Relaxed point defects in HfTiO4 (C2)

Each is one defect in a periodic cell, named by the atoms that it adds and removes. Nearby atoms may have rearranged, and its site needn't be the most stable one. Unless it was free, the lattice is the bulk crystal's, which may come from another functional.

One interstitial Ti atom (Hf15O60Ti16, charge +3, atomic moments summing to 0.9 μB), loosely relaxed in r2SCAN:
91
Lattice="2.7582 8.2744 0.0033 8.2746 -2.7581 0.0098 2.6176 0 -15.055" pbc="T T T"
O 6.72 -1.346 -14.477
O 3.952 1.428 -14.508
O 9.492 1.405 -14.504
O 6.727 4.177 -14.478
O 12.236 4.18 -14.494
O 2.732 -0.117 -12.929
O 8.209 -0.07 -12.913
O 5.465 2.663 -12.915
O 10.943 2.712 -12.913
O 8.218 5.432 -12.882
Hf 6.817 -1.426 -12.395
Hf 4.042 1.324 -12.407
Hf 9.577 1.321 -12.401
Hf 6.806 4.069 -12.396
Hf 12.328 4.081 -12.398
O 10.951 -0.057 -11.822
O 5.465 -0.035 -11.787
O 8.16 2.671 -11.78
O 5.398 5.405 -11.796
O 10.99 5.507 -11.794
O 4.011 1.324 -10.226
O 9.588 1.295 -10.213
O 12.319 4.076 -10.214
O 6.638 -1.603 -10.148
O 6.97 4.247 -10.138
Ti 5.361 0.125 -9.838
Ti 8.253 2.501 -9.828
Ti 2.674 2.686 -9.834
Ti 5.257 5.442 -9.826
Ti 11.113 5.459 -9.824
O 9.548 -1.419 -9.489
O 6.8 1.319 -9.505
O 4.062 4.041 -9.498
O 9.548 4.08 -9.492
O 6.817 6.823 -9.498
Ti 8.19 5.46 -9.323
O 5.377 -0.012 -7.891
O 8.239 2.636 -7.884
O 2.671 2.691 -7.886
O 10.972 5.428 -7.89
O 5.395 5.481 -7.895
Ti 9.477 -1.398 -7.481
Ti 6.782 1.291 -7.465
Ti 4.087 3.979 -7.488
O 8.195 5.46 -7.473
Ti 9.704 3.876 -7.439
Ti 6.62 6.978 -7.437
O 8.161 -0.071 -7.155
O 2.626 -0.008 -7.152
O 5.466 2.713 -7.161
O 10.998 2.646 -7.147
O 9.577 4.12 -5.604
O 6.847 6.843 -5.605
O 9.584 -1.393 -5.532
O 6.834 1.343 -5.545
O 4.091 4.087 -5.54
Ti 8.293 0.072 -5.166
Ti 5.566 2.803 -5.171
Ti 8.305 5.57 -5.189
Ti 2.729 0.112 -5.134
Ti 2.841 5.504 -5.142
O 6.816 -1.43 -4.862
O 6.84 4.093 -4.85
O 4.065 1.33 -4.825
O 9.582 1.348 -4.82
O 4.072 6.841 -4.823
O 8.214 5.483 -3.29
O 2.68 -0.017 -3.218
O 8.2 -0.033 -3.23
O 5.465 2.726 -3.229
O 2.714 5.459 -3.222
Hf 6.836 -1.412 -2.68
Hf 9.591 1.342 -2.658
Hf 4.089 1.353 -2.665
Hf 6.84 4.108 -2.679
Hf 4.08 6.861 -2.662
O 5.418 -0.075 -2.143
O 2.673 2.698 -2.138
O 8.203 2.717 -2.142
O 10.934 5.446 -2.141
O 5.452 5.472 -2.136
O 6.898 -1.349 -0.565
O 4.156 1.421 -0.551
O 6.904 4.176 -0.559
O 4.151 6.931 -0.553
O 9.671 1.424 -0.545
Hf 8.263 -2.746 -0.007
Hf 5.508 0.01 -0.003
Hf 2.747 2.77 -0.003
Hf 8.263 2.776 -0.003
Hf 5.509 5.528 0.002

O in place of one Hf atom (Hf14O61Ti15, charge -2), loosely relaxed in r2SCAN:
90
Lattice="2.7582 8.2744 0.0033 8.2746 -2.7581 0.0098 2.6176 0 -15.055" pbc="T T T"
Hf 8.081 5.475 -15.036
Hf 5.288 2.76 -14.949
O 4.021 1.21 -14.469
O 9.346 1.424 -14.506
O 12.156 4.143 -14.484
O 9.444 6.883 -14.496
O 6.694 4.12 -14.414
O 2.572 -0.08 -12.906
O 8.123 -0.074 -12.934
O 10.845 2.708 -12.868
O 8.154 5.44 -12.873
O 5.391 2.645 -12.837
Hf 9.502 1.324 -12.382
Hf 12.224 4.049 -12.352
Hf 6.754 -1.438 -12.349
Hf 3.968 1.277 -12.349
Hf 6.754 4.072 -12.323
O 5.359 -0.088 -11.81
O 10.878 -0.075 -11.828
O 8.119 2.676 -11.802
O 5.377 5.462 -11.818
O 10.903 5.473 -11.808
O 6.806 -1.399 -10.215
O 4.038 1.343 -10.219
O 9.561 1.343 -10.222
O 6.812 4.114 -10.195
O 12.306 4.105 -10.208
Ti 5.359 0.061 -9.815
Ti 10.876 0.067 -9.833
Ti 8.112 2.801 -9.815
Ti 5.359 5.587 -9.828
Ti 10.884 5.581 -9.821
O 9.566 -1.417 -9.49
O 6.8 1.34 -9.489
O 4.053 4.094 -9.528
O 9.558 4.109 -9.499
O 6.788 6.875 -9.485
O 5.431 -0.045 -7.879
O 2.692 2.715 -7.899
O 8.221 2.703 -7.883
O 5.45 5.469 -7.897
O 10.951 5.492 -7.886
Ti 9.598 -1.458 -7.51
Ti 6.918 1.204 -7.499
Ti 4.161 3.974 -7.548
Ti 9.627 4.037 -7.539
Ti 6.854 6.784 -7.502
O 2.671 -0.052 -7.151
O 8.216 -0.073 -7.221
O 5.492 2.704 -7.205
O 11.014 2.755 -7.226
O 8.207 5.483 -7.187
O 9.619 -1.397 -5.559
O 6.88 1.356 -5.572
O 4.159 4.098 -5.642
O 9.643 4.126 -5.587
O 6.833 6.86 -5.561
Ti 10.972 2.684 -5.299
Ti 2.728 0.018 -5.203
O 9.676 1.412 -5.155
Ti 5.615 2.827 -5.22
Ti 8.334 5.579 -5.207
Ti 8.399 0.113 -5.065
O 6.833 -1.409 -4.869
O 4.075 1.324 -4.82
O 6.886 4.102 -4.845
O 4.071 6.859 -4.733
O 8.302 -0.072 -3.288
O 5.541 2.737 -3.258
O 3.08 5.13 -3.315
O 2.651 0.08 -3.164
O 8.241 5.543 -3.25
Hf 6.912 -1.363 -2.725
Hf 4.136 1.392 -2.736
Hf 4.146 6.873 -2.671
Hf 6.939 4.103 -2.642
O 2.253 4.224 -2.55
O 5.508 0.037 -2.189
O 8.345 2.92 -2.053
O 10.958 5.444 -2.136
O 5.626 5.644 -2.094
O 3.072 3.129 -1.994
O 6.85 -1.369 -0.558
O 3.987 1.313 -0.64
O 6.705 4.032 -0.514
O 3.983 6.772 -0.533
O 9.456 1.157 -0.092
Hf 8.257 2.682 -0.093
Hf 5.441 0.004 -0.031
Hf 10.953 5.471 0.008

O in place of one Hf atom (Hf14O61Ti15, charge -4), loosely relaxed in r2SCAN:
90
Lattice="2.7582 8.2744 0.0033 8.2746 -2.7581 0.0098 2.6176 0 -15.055" pbc="T T T"
Hf 5.305 2.702 -14.999
Hf 10.885 2.802 -14.988
O 6.581 -1.238 -14.46
O 6.69 4.174 -14.472
O 4.01 1.407 -14.395
O 9.327 1.527 -14.443
O 12.166 4.118 -14.385
O 8.318 -0.232 -12.94
O 11.008 2.515 -12.852
O 5.56 2.627 -12.86
O 8.221 5.422 -12.891
Hf 4.018 1.245 -12.464
Hf 12.36 4.08 -12.454
Hf 6.819 -1.462 -12.377
Hf 9.568 1.268 -12.366
Hf 6.818 4.059 -12.356
O 5.58 8.031 -12.365
O 10.975 -0.103 -11.783
O 5.548 -0.005 -11.783
O 8.222 2.675 -11.79
O 5.381 5.35 -11.779
O 10.92 5.379 -11.8
O 6.849 -1.476 -10.212
O 9.587 1.27 -10.199
O 6.859 4.055 -10.19
O 4.111 1.336 -10.13
O 4.028 6.782 -10.14
Ti 5.35 0.045 -9.852
Ti 5.323 5.549 -9.853
Ti 10.897 -0.014 -9.838
Ti 8.134 2.774 -9.821
Ti 10.89 5.51 -9.84
O 9.597 -1.474 -9.47
O 6.848 1.306 -9.463
O 4.065 4.055 -9.465
O 9.59 4.055 -9.458
O 6.823 6.832 -9.493
O 5.473 -0.077 -7.863
O 2.693 2.688 -7.863
O 8.226 2.694 -7.855
O 5.462 5.444 -7.868
O 10.968 5.453 -7.852
Ti 9.604 -1.554 -7.505
Ti 6.843 1.197 -7.523
Ti 4.079 3.967 -7.523
Ti 9.606 3.973 -7.496
Ti 6.846 6.717 -7.547
O 2.711 -0.066 -7.181
O 8.235 -0.06 -7.173
O 5.465 2.687 -7.175
O 10.99 2.688 -7.16
O 8.225 5.443 -7.181
O 9.633 -1.423 -5.551
O 6.89 1.354 -5.57
O 4.127 4.086 -5.565
O 9.658 4.119 -5.551
O 6.882 6.855 -5.589
Ti 2.828 0.001 -5.196
Ti 8.366 0.057 -5.195
Ti 5.599 2.795 -5.21
Ti 2.876 5.571 -5.196
Ti 8.373 5.589 -5.199
O 6.841 -1.369 -4.872
O 4.165 6.812 -4.9
O 4.112 1.326 -4.843
O 9.659 1.332 -4.831
O 6.883 4.062 -4.847
O 8.18 0.098 -3.272
O 8.193 5.535 -3.284
O 2.764 -0.065 -3.249
O 5.46 2.773 -3.235
O 2.756 5.467 -3.236
Hf 6.889 -1.399 -2.656
Hf 4.079 1.375 -2.696
Hf 6.866 4.142 -2.667
O 11.031 5.582 -2.668
Hf 9.61 1.378 -2.649
Hf 4.042 6.934 -2.564
O 5.462 0.07 -2.183
O 5.531 5.507 -2.169
O 2.677 2.727 -2.135
O 8.275 2.79 -2.12
O 6.276 -1.875 -0.68
O 7.357 -0.823 -0.649
O 4.114 1.388 -0.561
O 4.063 6.83 -0.624
O 9.59 1.355 -0.527
O 6.86 4.162 -0.545
Hf 5.516 -0.019 -0.044
Hf 5.42 5.582 -0.019

O in place of one Hf atom (Hf14O61Ti15, charge -1, atomic moments summing to 0.9 μB), loosely relaxed in r2SCAN:
90
Lattice="2.7582 8.2744 0.0033 8.2746 -2.7581 0.0098 2.6176 0 -15.055" pbc="T T T"
Hf 8.086 5.473 -15.035
Hf 13.567 5.456 -15.038
Hf 5.295 2.724 -14.902
O 6.668 -1.365 -14.516
O 4.01 1.211 -14.464
O 9.362 1.417 -14.52
O 12.146 4.152 -14.484
O 6.719 4.089 -14.433
O 8.133 -0.08 -12.952
O 2.581 -0.097 -12.902
O 10.862 2.682 -12.873
O 8.157 5.439 -12.884
O 5.391 2.637 -12.836
Hf 6.754 -1.436 -12.358
Hf 9.507 1.322 -12.382
Hf 12.219 4.04 -12.353
Hf 3.957 1.266 -12.333
Hf 6.762 4.077 -12.325
O 5.365 -0.084 -11.807
O 10.873 -0.08 -11.827
O 8.119 2.672 -11.805
O 5.375 5.456 -11.82
O 10.898 5.47 -11.814
O 6.811 -1.398 -10.222
O 4.041 1.338 -10.214
O 9.562 1.345 -10.222
O 6.815 4.11 -10.203
O 12.307 4.101 -10.209
Ti 5.365 0.057 -9.813
Ti 10.875 0.064 -9.834
Ti 8.109 2.788 -9.818
Ti 5.361 5.585 -9.834
Ti 10.886 5.582 -9.827
O 9.566 -1.413 -9.485
O 6.802 1.337 -9.478
O 4.056 4.09 -9.518
O 9.548 4.116 -9.499
O 6.788 6.874 -9.479
O 5.428 -0.043 -7.872
O 2.69 2.714 -7.898
O 8.211 2.712 -7.881
O 5.449 5.468 -7.896
O 10.94 5.498 -7.891
Ti 4.159 3.972 -7.556
Ti 9.559 4.089 -7.556
Ti 9.57 -1.443 -7.516
Ti 6.904 1.208 -7.492
Ti 6.829 6.801 -7.509
O 8.215 -0.066 -7.204
O 5.493 2.711 -7.194
O 11.001 2.765 -7.23
O 8.205 5.495 -7.183
O 2.664 -0.056 -7.145
O 9.621 -1.407 -5.555
O 6.883 1.371 -5.557
O 4.145 4.115 -5.629
O 9.629 4.145 -5.593
O 6.823 6.861 -5.555
Ti 10.962 2.712 -5.386
Ti 2.739 0.036 -5.221
Ti 5.628 2.855 -5.227
Ti 8.343 5.603 -5.199
Ti 8.411 0.129 -5.061
O 9.685 1.409 -5.143
O 6.844 -1.389 -4.857
O 4.086 1.308 -4.83
O 6.895 4.11 -4.843
O 4.023 6.805 -4.685
O 8.355 -0.08 -3.27
O 5.519 2.77 -3.251
O 2.66 0.095 -3.158
O 2.954 5.064 -3.186
O 8.252 5.552 -3.24
Hf 4.209 1.344 -2.754
Hf 6.955 -1.376 -2.725
Hf 4.183 6.911 -2.672
Hf 6.96 4.108 -2.646
O 2.206 4.199 -2.486
O 5.534 0.01 -2.206
O 8.343 2.889 -2.063
O 10.957 5.42 -2.132
O 5.586 5.601 -2.111
O 2.974 3.118 -2.048
O 4.012 1.359 -0.684
O 6.865 -1.362 -0.555
O 6.754 4.063 -0.519
O 3.992 6.771 -0.535
O 9.539 1.201 -0.153
Hf 8.263 2.684 -0.093
Hf 5.452 -0.003 -0.034

O in place of one Hf atom (Hf14O61Ti15, charge -3, atomic moments summing to 0.9 μB), loosely relaxed in r2SCAN:
90
Lattice="2.7582 8.2744 0.0033 8.2746 -2.7581 0.0098 2.6176 0 -15.055" pbc="T T T"
Hf 8.091 0.034 -15.023
Hf 5.296 2.733 -15.005
Hf 10.883 2.824 -15.013
O 6.615 -1.258 -14.461
O 9.337 1.532 -14.452
O 6.672 4.195 -14.477
O 3.886 1.541 -14.399
O 12.071 4.237 -14.397
O 8.314 -0.202 -12.922
O 11.061 2.499 -12.898
O 5.593 2.581 -12.89
O 8.219 5.42 -12.894
O 5.6 8.023 -12.464
Hf 6.813 -1.465 -12.36
Hf 4.014 1.261 -12.448
Hf 9.592 1.293 -12.356
Hf 6.815 4.051 -12.36
Hf 12.36 4.098 -12.447
O 10.969 -0.098 -11.776
O 5.534 -0.017 -11.794
O 8.247 2.698 -11.799
O 5.379 5.35 -11.793
O 10.923 5.389 -11.795
O 6.842 -1.475 -10.209
O 4.104 1.331 -10.154
O 9.593 1.285 -10.201
O 6.851 4.048 -10.202
O 4.037 6.791 -10.164
Ti 5.351 0.04 -9.858
Ti 5.321 5.543 -9.864
Ti 10.894 -0.013 -9.828
Ti 8.131 2.768 -9.825
Ti 10.884 5.507 -9.829
O 9.591 -1.468 -9.465
O 6.845 1.306 -9.473
O 4.062 4.056 -9.463
O 9.588 4.056 -9.456
O 6.819 6.828 -9.499
O 5.469 -0.078 -7.876
O 2.694 2.686 -7.861
O 8.22 2.687 -7.859
O 5.458 5.442 -7.873
O 10.967 5.449 -7.853
Ti 6.839 6.721 -7.556
Ti 9.602 -1.55 -7.507
Ti 6.837 1.202 -7.531
Ti 4.079 3.974 -7.519
Ti 9.602 3.966 -7.501
O 2.714 -0.065 -7.174
O 8.239 -0.059 -7.173
O 5.462 2.68 -7.167
O 10.991 2.691 -7.156
O 8.219 5.44 -7.181
O 6.887 1.346 -5.576
O 4.127 4.087 -5.559
O 6.875 6.85 -5.59
O 9.639 -1.42 -5.546
O 9.644 4.109 -5.549
Ti 2.82 -0.009 -5.199
Ti 8.375 0.068 -5.216
Ti 5.584 2.772 -5.209
Ti 2.877 5.577 -5.196
Ti 8.337 5.556 -5.22
O 6.841 -1.392 -4.878
O 4.154 6.835 -4.892
O 4.118 1.315 -4.812
O 9.659 1.339 -4.838
O 6.869 4.061 -4.844
O 8.185 0.092 -3.274
O 8.178 5.541 -3.282
O 2.782 -0.084 -3.229
O 5.49 2.713 -3.218
O 2.765 5.469 -3.235
Hf 6.897 -1.411 -2.773
Hf 4.095 1.345 -2.671
Hf 9.629 1.383 -2.663
Hf 6.854 4.129 -2.676
O 11.003 5.561 -2.591
Hf 4.059 6.924 -2.555
O 5.496 5.47 -2.169
O 5.485 -0.008 -2.077
O 2.683 2.697 -2.141
O 8.28 2.787 -2.139
O 6.413 -1.886 -0.605
O 7.393 -0.893 -0.608
O 9.629 1.409 -0.552
O 6.856 4.162 -0.56
O 4.098 6.87 -0.608
O 4.094 1.373 -0.526
Hf 5.419 5.575 -0.016

O in place of one Hf atom (Hf14O61Ti15, charge +1, atomic moments summing to 0.9 μB), loosely relaxed in r2SCAN:
90
Lattice="2.7582 8.2744 0.0033 8.2746 -2.7581 0.0098 2.6176 0 -15.055" pbc="T T T"
Hf 8.095 0 -15.04
Hf 10.902 2.672 -14.964
Hf 5.271 2.795 -14.979
Hf 13.612 5.481 -14.995
O 6.682 -1.358 -14.511
O 4.009 1.282 -14.453
O 6.692 4.169 -14.462
O 9.339 1.474 -14.441
O 12.23 4.121 -14.432
O 2.639 -0.083 -12.881
O 8.199 -0.139 -12.91
O 5.424 2.668 -12.85
O 8.243 5.373 -12.925
O 10.927 2.652 -12.827
Hf 6.783 -1.461 -12.352
Hf 4.026 1.29 -12.335
Hf 9.516 1.295 -12.328
Hf 6.789 4.071 -12.341
Hf 12.291 4.059 -12.315
O 5.401 -0.098 -11.802
O 10.914 -0.087 -11.794
O 8.139 2.661 -11.787
O 10.929 5.447 -11.788
O 5.441 5.47 -11.795
O 6.831 -1.426 -10.21
O 4.076 1.322 -10.194
O 9.587 1.325 -10.189
O 6.831 4.089 -10.194
O 4.062 6.839 -10.184
Ti 5.369 0.032 -9.828
Ti 10.884 0.034 -9.836
Ti 8.109 2.782 -9.834
Ti 5.371 5.557 -9.825
Ti 10.888 5.56 -9.825
O 9.583 -1.421 -9.47
O 6.829 1.323 -9.476
O 4.084 4.072 -9.5
O 9.562 4.107 -9.49
O 6.816 6.859 -9.475
O 5.463 -0.062 -7.866
O 2.698 2.719 -7.871
O 8.213 2.709 -7.865
O 5.462 5.466 -7.872
O 10.944 5.506 -7.863
Ti 4.121 3.965 -7.576
Ti 9.53 4.072 -7.578
Ti 9.548 -1.44 -7.535
Ti 6.894 1.212 -7.539
Ti 6.817 6.805 -7.542
O 11.028 2.763 -7.276
O 2.694 -0.04 -7.152
O 8.246 -0.044 -7.171
O 5.475 2.678 -7.175
O 8.192 5.454 -7.179
O 4.107 4.123 -5.597
O 9.629 4.078 -5.589
O 6.845 6.854 -5.558
O 9.614 -1.402 -5.533
O 6.869 1.316 -5.549
Ti 2.928 5.678 -5.469
Ti 2.771 0.057 -5.261
Ti 5.539 2.699 -5.252
Ti 8.18 5.452 -5.234
Ti 8.099 -0.201 -5.08
O 6.826 -1.497 -4.872
O 6.854 4.083 -4.876
O 4.089 1.348 -4.845
O 4.116 6.894 -4.791
O 9.747 1.444 -4.717
O 9.968 1.675 -3.412
O 2.638 5.412 -3.382
O 8.199 -0.104 -3.295
O 5.574 2.644 -3.273
O 8.151 5.552 -3.266
O 2.694 0 -3.183
Hf 6.86 -1.431 -2.659
Hf 4.166 1.312 -2.715
Hf 6.797 4.151 -2.74
Hf 4.125 6.934 -2.65
O 5.376 5.433 -2.175
O 5.476 -0.061 -2.124
O 10.901 5.381 -2.111
O 2.982 2.809 -1.981
O 8.299 2.981 -1.978
O 4.068 1.38 -0.604
O 6.899 4.124 -0.626
O 4.147 6.897 -0.551
O 6.895 -1.363 -0.517
O 9.485 1.235 -0.265
Hf 5.497 5.471 0.006

O in place of one Ti atom (Hf15O61Ti14, charge -2), loosely relaxed in r2SCAN:
90
Lattice="2.7582 8.2744 0.0033 8.2746 -2.7581 0.0098 2.6176 0 -15.055" pbc="T T T"
Hf 2.675 0.052 -15.042
Hf 5.406 2.78 -15.029
O 9.496 1.478 -14.573
O 6.743 -1.321 -14.544
O 4.091 1.369 -14.528
O 6.759 4.201 -14.488
O 12.335 4.178 -14.507
O 8.219 -0.033 -12.999
O 2.73 -0.023 -12.919
O 5.581 2.657 -12.914
O 10.881 2.891 -12.936
O 8.259 5.454 -12.924
Hf 6.842 -1.392 -12.377
Hf 9.624 1.333 -12.445
O 11.127 0.177 -12.306
Hf 4.045 1.42 -12.288
Hf 6.85 4.104 -12.33
Hf 12.368 4.139 -12.341
O 5.535 -0.004 -11.855
O 5.452 5.483 -11.822
O 11.052 5.574 -11.817
O 8.255 2.76 -11.734
O 9.169 0.971 -10.418
O 6.694 -1.557 -10.27
O 4.038 1.162 -10.279
O 6.766 4.08 -10.191
O 12.324 4.128 -10.223
O 10.018 -0.13 -9.95
Ti 5.303 -0.01 -9.873
Ti 7.989 2.75 -9.785
Ti 10.748 5.433 -9.84
Ti 5.302 5.515 -9.794
O 9.566 3.997 -9.515
O 6.72 1.349 -9.436
O 4.083 4.187 -9.423
O 6.807 6.818 -9.432
O 9.247 -1.182 -9.327
O 8.215 2.691 -7.878
O 10.956 5.418 -7.941
O 5.445 -0.069 -7.831
O 5.459 5.488 -7.811
Ti 3.966 3.926 -7.626
Ti 6.742 1.211 -7.49
O 2.683 2.635 -7.523
Ti 9.612 4.012 -7.502
Ti 6.789 6.737 -7.519
Ti 9.678 -1.402 -7.412
O 2.681 -0.082 -7.119
O 8.178 -0.053 -7.083
O 5.457 2.7 -7.145
O 10.964 2.667 -7.143
O 8.222 5.443 -7.144
O 9.626 4.097 -5.558
O 9.552 -1.458 -5.474
O 6.821 1.34 -5.509
O 4.113 4.109 -5.505
O 6.862 6.841 -5.508
Ti 2.806 -0.058 -5.199
Ti 8.276 -0.009 -5.189
Ti 5.532 2.766 -5.229
Ti 2.833 5.442 -5.221
Ti 8.316 5.487 -5.219
O 6.839 -1.434 -4.794
O 4.069 1.326 -4.814
O 9.609 1.31 -4.791
O 6.863 4.081 -4.815
O 4.104 6.818 -4.803
O 2.705 -0.051 -3.199
O 8.192 -0.018 -3.176
O 5.471 2.711 -3.217
O 2.694 5.477 -3.214
O 8.235 5.456 -3.208
Hf 6.841 -1.423 -2.685
Hf 4.081 1.349 -2.705
Hf 9.599 1.34 -2.674
Hf 6.847 4.096 -2.698
Hf 4.078 6.852 -2.693
O 5.416 -0.083 -2.153
O 2.682 2.701 -2.134
O 8.213 2.713 -2.128
O 5.431 5.439 -2.142
O 10.97 5.465 -2.124
O 4.208 1.467 -0.574
O 6.962 4.226 -0.56
O 4.171 6.932 -0.557
O 6.953 -1.315 -0.542
O 9.693 1.427 -0.521
Hf 5.534 0.038 -0.02
Hf 8.312 2.822 0.011
Hf 5.534 5.544 0.002

O in place of one Ti atom (Hf15O61Ti14, charge -4), loosely relaxed in r2SCAN:
90
Lattice="2.7582 8.2744 0.0033 8.2746 -2.7581 0.0098 2.6176 0 -15.055" pbc="T T T"
Hf 10.881 -2.757 -15.022
Hf 8.124 -0.01 -15.021
Hf 5.363 2.743 -15.027
Hf 10.883 2.755 -15.008
Hf 8.111 5.519 -15.014
O 6.724 -1.363 -14.477
O 3.962 1.398 -14.481
O 9.481 1.386 -14.482
O 6.719 4.149 -14.497
O 12.258 4.147 -14.489
O 8.255 -0.135 -12.885
O 2.648 -0.042 -12.904
O 5.519 2.607 -12.911
O 10.952 2.691 -12.914
O 8.128 5.487 -12.898
Hf 6.812 -1.465 -12.3
Hf 4.034 1.336 -12.295
Hf 9.604 1.29 -12.297
Hf 6.804 4.063 -12.313
Hf 12.29 4.094 -12.294
O 11.181 0.156 -11.881
O 10.738 5.263 -11.872
O 5.425 -0.072 -11.811
O 8.222 2.7 -11.834
O 5.411 5.445 -11.845
O 9.677 -1.495 -10.648
O 6.871 -1.408 -10.207
O 9.562 1.276 -10.203
O 4.094 1.353 -10.204
O 6.832 4.089 -10.234
O 4.06 6.842 -10.219
Ti 5.434 -0.002 -9.785
Ti 8.225 2.762 -9.796
Ti 5.396 5.476 -9.802
Ti 2.648 2.7 -9.729
Ti 10.986 5.546 -9.741
O 6.806 1.316 -9.472
O 9.572 4.025 -9.529
O 4.117 4.119 -9.532
O 6.859 6.856 -9.473
O 9.733 -1.574 -9.177
O 5.439 -0.036 -7.854
O 8.164 2.719 -7.889
O 2.789 2.88 -7.901
O 10.77 5.409 -7.905
O 5.459 5.499 -7.894
Ti 6.863 1.32 -7.476
Ti 4.069 4.086 -7.478
Ti 9.595 4.119 -7.472
Ti 6.801 6.881 -7.482
O 2.775 -0.135 -7.068
O 8.128 0.062 -7.069
O 10.978 2.743 -7.118
O 5.459 2.754 -7.103
O 8.17 5.429 -7.095
O 6.779 1.39 -5.472
O 4.072 4.138 -5.513
O 9.589 4.074 -5.504
O 6.881 6.824 -5.466
Ti 8.301 -0.127 -5.267
Ti 2.598 0.053 -5.269
O 9.591 -1.41 -5.198
Ti 5.474 2.685 -5.186
Ti 10.962 2.726 -5.2
Ti 8.167 5.517 -5.186
O 6.844 -1.428 -4.774
O 4.067 1.369 -4.771
O 9.603 1.351 -4.77
O 4.065 6.865 -4.776
O 6.831 4.108 -4.74
O 2.764 -0.106 -3.155
O 8.157 0.028 -3.152
O 2.699 5.479 -3.163
O 5.453 2.718 -3.138
O 8.22 5.477 -3.136
Hf 6.853 -1.405 -2.697
Hf 4.071 1.318 -2.69
Hf 9.586 1.332 -2.687
Hf 6.839 4.096 -2.666
Hf 4.095 6.86 -2.697
O 5.459 -0.048 -2.09
O 2.671 2.684 -2.107
O 8.225 2.728 -2.086
O 5.438 5.451 -2.088
O 11.001 5.498 -2.104
O 6.883 -1.383 -0.508
O 4.129 1.376 -0.508
O 9.646 1.378 -0.499
O 6.886 4.146 -0.482
O 4.132 6.909 -0.51

O in place of one Ti atom (Hf15O61Ti14, charge -6), loosely relaxed in r2SCAN:
90
Lattice="2.7582 8.2744 0.0033 8.2746 -2.7581 0.0098 2.6176 0 -15.055" pbc="T T T"
Hf 2.676 0.011 -15.015
Hf 8.189 0.007 -15.046
Hf 10.951 2.737 -15.022
Hf 5.45 2.775 -15.005
Hf 8.234 5.554 -14.954
O 6.944 -1.452 -14.463
O 9.609 1.339 -14.544
O 4.074 1.383 -14.5
O 6.857 4.136 -14.494
O 12.312 4.155 -14.511
O 8.097 0.16 -12.989
O 2.659 -0.003 -12.9
O 11.055 2.594 -12.936
O 5.481 2.758 -12.895
O 8.171 5.624 -12.874
Hf 9.601 1.312 -12.278
Hf 4.103 1.357 -12.299
Hf 12.296 4.091 -12.317
Hf 6.89 4.166 -12.301
Hf 7.023 -1.365 -12.155
O 10.998 -0.034 -11.866
O 8.284 2.794 -11.868
O 10.674 5.133 -11.908
O 5.466 5.51 -11.86
O 5.517 0.001 -11.826
O 8.838 -1.119 -10.865
O 3.949 1.264 -10.267
O 12.334 4.1 -10.277
O 9.505 1.327 -10.225
O 6.876 4.161 -10.248
O 6.547 -1.546 -10.144
Ti 10.51 -0.54 -9.814
Ti 5.416 -0.093 -9.772
Ti 8.275 2.725 -9.792
Ti 5.446 5.481 -9.807
Ti 11.135 5.615 -9.763
O 6.752 1.313 -9.476
O 9.604 3.97 -9.487
O 4.222 4.189 -9.52
O 6.751 6.922 -9.392
O 9.944 -2.003 -8.995
O 2.656 2.917 -8.089
O 8.113 2.729 -7.886
O 10.645 5.521 -7.914
O 5.437 -0.055 -7.826
O 5.454 5.514 -7.832
Ti 3.955 4.035 -7.636
Ti 6.798 1.327 -7.504
Ti 9.591 4.158 -7.523
Ti 6.745 6.843 -7.439
O 8.113 0.078 -7.072
O 5.373 2.716 -7.134
O 10.969 2.76 -7.138
O 8.122 5.422 -7.055
O 2.791 -0.122 -6.96
O 6.751 1.414 -5.48
O 4.035 4.117 -5.539
O 9.606 4.077 -5.494
O 6.884 6.822 -5.371
Ti 8.259 -0.087 -5.289
O 9.566 -1.381 -5.167
Ti 2.566 0.082 -5.204
Ti 5.419 2.738 -5.232
Ti 10.959 2.74 -5.233
Ti 8.154 5.521 -5.173
O 6.843 -1.411 -4.759
O 9.586 1.372 -4.767
O 4.051 1.392 -4.747
O 6.806 4.114 -4.726
O 4.066 6.865 -4.742
O 2.754 5.431 -3.154
O 2.761 -0.103 -3.109
O 8.178 0.013 -3.118
O 5.469 2.711 -3.124
O 8.276 5.423 -3.113
Hf 6.894 -1.437 -2.693
Hf 4.103 1.309 -2.689
Hf 9.626 1.305 -2.7
Hf 6.865 4.068 -2.655
Hf 4.129 6.815 -2.672
O 5.465 -0.1 -2.118
O 2.696 2.657 -2.101
O 8.26 2.692 -2.094
O 11.022 5.439 -2.087
O 5.507 5.453 -2.063
O 6.995 -1.347 -0.514
O 4.199 1.397 -0.519
O 6.944 4.123 -0.472
O 1.493 4.174 -0.521
O 4.226 6.924 -0.471
